Relaxed surfaces of SSe3Zn4 (I-42m)

Miller indices refer to the conventional cell with roughly a = 5.6 Å, c = 11.2 Å. A slab's termination, or an adsorbate's site, needn't be the most stable one. Unless it was free, the lattice is the bulk crystal's, which may come from another functional.

A (110) slab (3 S, 9 Se and 12 Zn atoms), relaxed in r2SCAN with the first 8 atoms held:
24
Lattice="6.8525 0 0 -2.2813 6.4616 0 0 0 23.8997" pbc="T T F"
Se 0 0 10.928
Zn 0.068 2.456 10.928
S 2.286 3.231 10.928
Zn 2.278 5.579 10.928
Zn 3.398 2.444 12.841
Se 3.426 0 12.906
Se -1.141 3.231 12.906
Zn -1.169 5.675 12.972
Se 2.377 3.166 6.816
S -2.233 6.427 6.905
Zn 0.305 2.154 7.413
Zn 2.641 5.457 7.413
Zn -1.187 5.687 8.83
Zn 3.355 2.474 8.944
Se 3.405 0.015 8.957
Se 5.691 3.245 8.957
Se 2.251 3.255 14.843
S 6.829 0.017 14.871
Zn -0.05 2.379 14.976
Zn 2.311 5.717 14.976
Zn -0.867 5.461 16.334
Zn 3.728 2.21 16.397
Se -1.066 3.193 17.034
Se 1.205 6.404 17.034

A (102) slab (6 S, 18 Se and 24 Zn atoms), relaxed in r2SCAN:
48
Lattice="5.5968 0 0 0 15.8265 0 0 0 23.9483" pbc="T T F"
Se 2.838 5.965 6.829
Se 2.81 13.861 6.844
Se 2.81 1.935 6.853
S 2.794 9.895 6.973
Zn 1.728 3.964 7.471
Zn 1.733 7.964 7.487
Zn 1.767 11.832 7.519
Zn 1.637 15.809 7.555
Zn 4.15 1.907 8.887
Zn 4.049 5.931 8.94
Zn 4.086 9.904 8.886
Zn 4.129 13.91 8.888
Se 5.507 3.953 9.026
Se 5.509 7.909 9.039
Se 5.513 11.887 9.041
S 5.507 15.816 9.052
Se 2.728 1.977 10.929
S 2.729 5.927 10.933
Zn 1.268 0.007 10.993
Zn 1.356 4.011 11.018
Zn 1.378 7.851 11.029
Se 2.731 9.897 10.966
Se 2.727 13.849 10.951
Zn 1.272 11.868 11.101
Zn 4.07 5.934 12.847
Zn 4.177 9.951 12.919
Zn 4.155 13.791 12.93
Zn 4.067 1.969 12.955
Se 5.526 3.953 12.998
Se 5.53 7.905 12.982
S 5.527 11.875 13.016
Se 5.526 15.825 13.02
S 2.709 1.986 14.896
Se 2.714 5.915 14.907
Se 2.711 9.893 14.91
Se 2.708 13.849 14.922
Zn 1.251 11.871 15.009
Zn 1.352 0.069 15.061
Zn 1.33 3.892 15.06
Zn 1.287 7.898 15.062
Zn 4.435 1.993 16.393
Zn 4.565 5.97 16.429
Zn 4.531 9.838 16.461
Zn 4.526 13.838 16.478
S 5.593 7.907 16.976
Se 0.011 0.041 17.095
Se 0.012 3.941 17.104
Se 0.04 11.837 17.119

A (001) slab (3 S, 9 Se and 12 Zn atoms), relaxed in r2SCAN with the first 12 atoms held:
24
Lattice="5.5968 0 0 0 5.5968 0 0 0 30.7226" pbc="T T F"
Zn 4.151 1.446 12.564
Zn 1.446 4.151 12.564
Se 0 0 13.927
S 2.798 2.798 13.927
Zn 1.446 1.446 15.289
Zn 4.151 4.151 15.289
Se 2.798 0 16.724
Se 0 2.798 16.724
Zn 4.244 1.353 18.158
Zn 1.353 4.244 18.158
S 0 0 19.521
Se 2.798 2.798 19.521
Zn 1.373 4.224 8.107
Se 2.954 2.642 8.209
S 5.47 0.126 8.327
Zn 1.362 1.377 9.676
Zn 4.22 4.234 9.676
Se 0.002 2.807 11.13
Se 2.789 5.595 11.13
Zn 1.354 1.355 20.902
Zn 4.242 4.243 20.902
Se 2.973 0.181 22.387
Se 5.415 2.624 22.387
Zn 1.445 4.152 22.56
